Relaxed structures: CdS/Cd0.4375Mg0.5625Se on InP(001)

Each layer is strained to the substrate's lattice, and an alloy is one quasirandom cell.

A superlattice of the two layers (Cd34Mg14S24Se24), relaxed in r2SCAN:
96
Lattice="8.3226 0 0 0 8.3226 0 0 0 36.0437" pbc="T T T"
Cd 4.164 4.174 0.718
Cd 8.319 4.172 0.7
Cd 4.163 8.31 0.719
Cd 8.318 8.315 0.701
S 2.075 4.163 2.17
S 6.248 4.168 2.183
S 2.074 8.319 2.169
S 6.248 8.315 2.182
Cd 2.078 2.08 3.634
Cd 6.244 2.08 3.636
Cd 2.079 6.241 3.64
Cd 6.245 6.241 3.651
S 0.001 2.08 5.101
S 4.16 2.08 5.096
S 0.004 6.242 5.108
S 4.158 6.242 5.103
Cd 0 0.001 6.566
Cd 4.16 0.001 6.564
Cd 0.001 4.159 6.565
Cd 4.16 4.159 6.562
S 2.08 0 8.028
S 6.242 0 8.027
S 2.08 4.161 8.027
S 6.242 4.161 8.026
Cd 2.077 2.081 9.49
Cd 6.244 2.081 9.49
Cd 2.077 6.241 9.49
Cd 6.244 6.241 9.491
S 4.16 2.081 10.946
S 4.16 6.241 10.949
S 0 2.081 10.958
S 0 6.241 10.96
Cd 0.001 0.001 12.424
Cd 4.158 0.001 12.407
Cd 0.001 4.16 12.426
Cd 4.159 4.16 12.409
S 2.088 0.003 13.882
S 6.232 0.005 13.875
S 2.089 4.159 13.885
S 6.232 4.157 13.877
Cd 6.218 2.08 15.348
Cd 2.106 6.243 15.343
Cd 6.216 6.244 15.329
Cd 2.103 2.08 15.354
S 8.319 2.079 16.778
S 8.315 6.242 16.758
S 4.163 2.078 16.866
S 4.168 6.247 16.851
Mg 4.169 4.169 18.171
Cd 8.304 4.167 18.232
Mg 4.169 8.32 18.188
Cd 8.307 8.314 18.234
Se 2.151 4.218 19.725
Se 2.145 8.271 19.742
Se 6.162 4.162 19.768
Se 6.17 8.319 19.782
Cd 2.118 2.09 21.285
Mg 6.227 2.085 21.252
Mg 2.101 6.238 21.282
Mg 6.216 6.235 21.267
Se 8.315 6.177 22.729
Se 8.266 2.134 22.787
Se 4.162 6.24 22.798
Se 4.241 2.083 22.86
Mg 4.178 4.179 24.317
Mg 8.307 4.173 24.326
Mg 4.173 8.306 24.305
Cd 8.296 8.301 24.315
Se 2.088 4.16 25.779
Se 6.237 4.229 25.834
Se 2.134 8.317 25.827
Se 6.172 8.265 25.886
Cd 2.11 2.092 27.422
Cd 6.206 2.103 27.402
Cd 2.128 6.222 27.433
Mg 6.223 6.231 27.418
Se 8.275 6.236 28.919
Se 8.314 2.083 28.982
Se 4.237 6.236 29.028
Se 4.163 2.089 29.086
Mg 4.174 4.18 30.547
Mg 4.175 8.306 30.535
Cd 8.297 4.181 30.573
Cd 8.298 8.299 30.561
Se 2.135 4.231 32.079
Se 6.175 4.169 32.144
Se 2.137 8.257 32.072
Se 6.175 8.315 32.135
Cd 2.104 2.081 33.611
Mg 6.241 2.078 33.607
Mg 2.086 6.247 33.642
Mg 6.23 6.245 33.639
Se 8.278 2.077 35.138
Se 4.157 6.242 35.13
Se 8.319 6.247 35.104
Se 4.226 2.081 35.17
